Relaxed structures from a DFT study of As on O's site in ZnO (P63mc)

They can include metastable forms, forms that only their symmetry keeps from distorting, and reference structures, such as a clean host or a free molecule. Many lattices were held, and may come from another functional. Learned potentials proposed many of the starting structures, and made any amorphous part.

A supercell with the defect (1 As, 69 O and 70 Zn atoms, charge -1), relaxed in r2SCAN:
140
Lattice="0 11.2078 -5.2115 8.0885 -8.4059 -5.2115 -8.0885 -8.4059 -5.2115" pbc="T T T"
O -0.002 -9.387 -13.634
O -0.082 -3.688 -13.535
Zn 1.617 -4.677 -13.19
Zn -0.036 -7.519 -12.99
Zn -1.667 -4.693 -13.003
Zn -3.25 -1.868 -13.029
Zn -0.016 -1.817 -12.998
Zn 3.251 -1.817 -12.998
O -3.219 -7.48 -11.117
O 1.617 -4.677 -11.142
O -3.209 -1.926 -11.059
O -4.799 0.784 -11.053
O 1.618 0.934 -11.054
O -0.089 -12.961 -11.035
O 1.618 -10.295 -11.025
O -1.649 -10.225 -11.044
O -0.011 -7.497 -11.017
O 3.246 -7.497 -11.018
O -1.632 -4.706 -11.033
O -0.004 -1.853 -11.025
O 3.239 -1.854 -11.025
O -1.637 0.945 -11.044
O 4.872 0.944 -11.043
Zn 1.617 -6.525 -10.482
Zn 0.009 -3.755 -10.496
Zn 3.226 -3.756 -10.496
Zn -0.009 1.872 -10.456
Zn 3.245 1.872 -10.456
Zn 1.617 -12.197 -10.426
Zn -1.698 -12.071 -10.403
Zn 0.002 -9.365 -10.411
Zn -1.628 -6.566 -10.406
Zn -3.235 -3.774 -10.404
Zn -4.827 -1.045 -10.397
Zn -1.638 -0.925 -10.446
Zn 1.618 -0.93 -10.427
Zn 4.873 -0.927 -10.447
Zn -3.291 1.89 -10.444
Zn 6.526 1.889 -10.444
Zn -0.237 -14.808 -10.305
Zn -6.474 1.571 -10.311
O -4.79 -6.498 -8.61
O 1.618 -6.537 -8.487
O 0.001 -3.754 -8.502
O 3.236 -3.754 -8.502
O -1.632 -0.944 -8.473
O 1.618 -0.941 -8.451
O 4.868 -0.944 -8.473
O -3.25 1.862 -8.46
O -0.004 1.875 -8.473
O 3.239 1.875 -8.472
O 6.485 1.862 -8.459
O -1.602 4.678 -8.46
O 1.618 4.691 -8.482
O 4.836 4.678 -8.46
O -1.647 -12.11 -8.427
O 1.618 -12.142 -8.438
O -0.009 -9.35 -8.432
O 3.245 -9.351 -8.432
O -3.273 -9.321 -8.445
O 4.86 -6.55 -8.439
O -1.624 -6.549 -8.439
O -6.471 -3.773 -8.427
O 6.471 -3.752 -8.435
O -3.235 -3.75 -8.436
O -4.852 -0.98 -8.423
O -6.471 1.763 -8.328
O -4.773 4.717 -8.329
Zn 1.619 -4.672 -7.861
Zn -0.016 -1.891 -7.883
Zn 3.251 -1.891 -7.885
Zn -1.629 0.923 -7.877
Zn 1.617 0.936 -7.875
Zn 4.861 0.923 -7.877
Zn 0.016 3.748 -7.854
Zn 3.221 3.748 -7.855
Zn -4.897 -10.259 -7.802
Zn 1.618 -10.274 -7.823
Zn -1.654 -10.239 -7.806
Zn 4.89 -10.239 -7.804
Zn 0.006 -7.469 -7.847
Zn 3.23 -7.471 -7.849
Zn -3.278 -7.447 -7.803
Zn -4.85 -4.716 -7.791
Zn -1.607 -4.677 -7.834
Zn 4.844 -4.68 -7.836
Zn -6.47 -1.908 -7.786
Zn -3.223 -1.892 -7.803
Zn 6.457 -1.895 -7.803
Zn -4.818 0.887 -7.779
Zn -3.191 3.713 -7.793
Zn -1.601 6.54 -7.815
Zn 1.617 6.544 -7.806
As -6.473 -7.487 -5.865
O 0.042 -7.477 -5.872
O 3.193 -7.478 -5.872
O 1.617 -4.651 -5.881
O -1.583 -4.649 -5.852
O 4.819 -4.65 -5.852
O -0.023 -1.876 -5.911
O 3.259 -1.877 -5.912
O -1.634 0.927 -5.905
O 1.618 0.937 -5.895
O 0.004 3.759 -5.89
O 3.232 3.76 -5.89
O -3.103 -7.459 -5.841
O 6.338 -7.461 -5.839
O -4.764 -4.553 -5.826
O -3.204 -1.819 -5.832
O -3.222 3.7 -5.822
O -1.644 6.479 -5.847
O 1.618 6.49 -5.832
O -0.056 9.187 -5.841
Zn 1.618 -0.965 -5.358
Zn -0.027 1.883 -5.34
Zn 3.263 1.883 -5.343
Zn -1.528 -6.51 -5.22
Zn 1.617 -6.509 -5.241
Zn 4.763 -6.512 -5.221
Zn -3.155 -3.665 -5.19
Zn 0.023 -3.71 -5.215
Zn 3.212 -3.71 -5.215
Zn -4.854 -0.959 -5.2
Zn -1.581 -0.906 -5.206
Zn 4.817 -0.907 -5.207
Zn -3.225 1.839 -5.195
Zn -1.618 4.63 -5.192
Zn 1.618 4.629 -5.188
Zn -0.025 7.359 -5.185
Zn -4.617 -6.401 -5.101
O 1.618 -1.013 -3.41
O -0.058 1.905 -3.394
O -3.207 -3.705 -3.215
O 0.008 -3.735 -3.245
O 3.228 -3.736 -3.245
O -1.581 -0.916 -3.233
Zn 1.624 0.928 -2.944
Zn 0.043 -1.852 -2.593
Zn -1.572 0.959 -2.589
Zn -0.002 3.688 -2.576
